Relaxed structures from a DFT study of atomic Zr adsorbed on Si-terminated ZrSi2(021) (axes c < a < b)

They can include metastable forms and reference structures, such as a clean host or a free molecule. Learned potentials proposed many of the starting structures, and made any amorphous part.

A slab (Si36Zr19), relaxed in rev-vdW-DF2 with the first 30 atoms held:
55
Lattice="9.9472 0 0 -3.7619 9.2084 0 0 0 22.5" pbc="T T F"
Si 2.498 0.55 6
Si 4.559 3.619 6
Si 6.621 6.689 6
Si 7.399 1.712 6.352
Si -0.487 4.781 6.352
Si 1.575 7.851 6.352
Zr 9.669 0.187 7.045
Zr 1.783 3.256 7.045
Zr 3.845 6.326 7.045
Zr 4.782 1.242 7.301
Zr 6.844 4.311 7.301
Zr -1.041 7.381 7.301
Si -0.833 2.787 7.994
Si 1.229 5.856 7.994
Si 3.291 8.926 7.994
Si 2.007 0.879 8.345
Si 4.068 3.949 8.345
Si 6.13 7.018 8.345
Si 5.917 2.707 9.291
Si -1.969 5.777 9.291
Si 0.093 8.846 9.291
Si 8.756 0.8 9.642
Si 0.871 3.869 9.642
Si 2.932 6.939 9.642
Zr 3.141 2.345 10.335
Zr 5.202 5.414 10.335
Zr -2.683 8.484 10.335
Zr 6.14 0.33 10.591
Zr 8.202 3.4 10.591
Zr 0.316 6.469 10.591
Si 0.522 1.877 11.26
Si 2.584 4.946 11.26
Si 4.636 8.022 11.282
Si 5.387 3.066 11.678
Si -2.471 6.114 11.673
Si -0.44 9.201 11.678
Si 7.18 1.815 12.594
Si -0.637 4.882 12.611
Si 1.396 8.014 12.594
Si 2.221 2.962 12.909
Si 4.365 6.032 12.99
Si -3.571 9.026 12.99
Zr 4.51 1.425 13.691
Zr 6.657 4.46 13.665
Zr -1.25 7.498 13.665
Zr -0.469 2.416 13.758
Zr 1.71 5.66 13.758
Zr 3.732 8.629 13.849
Si 1.818 0.843 14.603
Si 4.03 4.138 14.603
Si 5.958 7.134 14.565
Si 7.001 1.958 14.939
Si 1.197 8.126 14.939
Si -0.7 4.925 15.015
Zr 1.781 3.258 15.553

A slab (Si36Zr19, net moment 0.7 μB), relaxed in rev-vdW-DF2 with the first 30 atoms held:
55
Lattice="9.9472 0 0 -3.7619 9.2084 0 0 0 22.5" pbc="T T F"
Si 2.498 0.55 6
Si 4.559 3.619 6
Si 6.621 6.689 6
Si 7.399 1.712 6.352
Si -0.487 4.781 6.352
Si 1.575 7.851 6.352
Zr 9.669 0.187 7.045
Zr 1.783 3.256 7.045
Zr 3.845 6.326 7.045
Zr 4.782 1.242 7.301
Zr 6.844 4.311 7.301
Zr -1.041 7.381 7.301
Si -0.833 2.787 7.994
Si 1.229 5.856 7.994
Si 3.291 8.926 7.994
Si 2.007 0.879 8.345
Si 4.068 3.949 8.345
Si 6.13 7.018 8.345
Si 5.917 2.707 9.291
Si -1.969 5.777 9.291
Si 0.093 8.846 9.291
Si 8.756 0.8 9.642
Si 0.871 3.869 9.642
Si 2.932 6.939 9.642
Zr 3.141 2.345 10.335
Zr 5.202 5.414 10.335
Zr -2.683 8.484 10.335
Zr 6.14 0.33 10.591
Zr 8.202 3.4 10.591
Zr 0.316 6.469 10.591
Si 0.516 1.882 11.305
Si 2.578 4.95 11.317
Si 4.638 8.02 11.305
Si 3.397 0.026 11.613
Si 7.446 6.054 11.613
Si 5.405 3.051 11.67
Si 7.245 1.815 12.588
Si -0.658 4.878 12.637
Si 1.422 7.972 12.636
Si -3.583 9.088 12.954
Si 2.262 2.903 13.058
Si 4.354 6.016 13.059
Zr -1.263 7.53 13.385
Zr 4.557 1.403 13.657
Zr 6.61 4.458 13.656
Zr -0.39 2.491 13.89
Zr 1.659 5.567 13.887
Zr 3.732 8.627 13.89
Si 1.781 0.835 14.618
Si 3.868 4.083 14.553
Si 6.087 7.245 14.619
Si 7.031 1.959 14.925
Si -0.907 5.083 15.037
Si 1.138 8.126 15.036
Zr -1.371 7.602 16.056
